Relaxed point defects in InAsZnTe (Pmn21)

Each is one defect in a periodic cell, named by the atoms that it adds and removes. Nearby atoms may have rearranged, and its site needn't be the most stable one. Unless it was free, the lattice is the bulk crystal's, which may come from another functional.

One Zn vacancy (As16In16Te16Zn15, net moment 0.8 μB), relaxed in r2SCAN+rVV10:
63
Lattice="0 0 -12.1722 8.5961 -8.6014 6.0861 -8.5961 -8.6014 -6.0861" pbc="T T T"
As -6.465 -7.415 -16.531
In -6.45 -9.524 -14.979
Te -4.315 -5.323 -13.625
As -4.319 -9.769 -13.462
Zn 0 -3.132 -12.093
In 0 -16.15 -11.999
Zn -4.236 -11.747 -12.036
In 0 -7.691 -11.884
In -4.293 -7.638 -11.932
Te -1.994 -11.822 -10.695
Te 1.994 -11.822 -10.695
Te -2.149 -3.269 -10.547
Te 2.149 -3.269 -10.547
As -2.159 -7.464 -10.412
As 2.159 -7.464 -10.412
As -6.446 -7.449 -10.436
Zn -2.146 -13.952 -9.146
Zn 2.146 -13.952 -9.146
Zn -2.164 -5.47 -9.041
Zn 2.164 -5.47 -9.041
In -6.45 -9.56 -8.884
In -2.166 -9.643 -8.925
In 2.166 -9.643 -8.925
Te 0 -13.919 -7.549
Te -4.315 -5.327 -7.506
Te 0 -5.343 -7.504
Te 4.315 -5.327 -7.506
As -4.3 -9.754 -7.388
As 0 -9.758 -7.417
As 4.3 -9.754 -7.388
As 0 -1.144 -7.393
Zn -4.301 -11.746 -6.019
Zn 0 -11.737 -6.028
Zn 4.301 -11.746 -6.019
Zn 0 -3.138 -6.018
In 0 -16.226 -5.847
In 0 -7.68 -5.837
In -4.305 -7.646 -5.832
In 4.305 -7.646 -5.832
Te -2.152 -11.902 -4.472
Te 2.152 -11.902 -4.472
Te -2.15 -3.285 -4.47
Te 2.15 -3.285 -4.47
As 6.465 -7.415 -4.359
As -2.142 -7.48 -4.326
As 2.142 -7.48 -4.326
Zn -2.146 -5.476 -2.962
Zn 2.146 -5.476 -2.962
Zn -2.059 -14.095 -2.918
Zn 2.059 -14.095 -2.918
In -2.156 -9.609 -2.767
In 2.156 -9.609 -2.767
In 6.45 -9.524 -2.807
Te 4.315 -5.323 -1.453
Te 0 -13.764 -1.35
Te 0 -5.354 -1.409
As 0 -9.821 -1.26
As 4.319 -9.769 -1.29
As 0 -1.137 -1.296
Zn 4.236 -11.747 0.136
In 4.293 -7.638 0.24
As 6.446 -7.449 1.736
In 6.45 -9.56 3.288
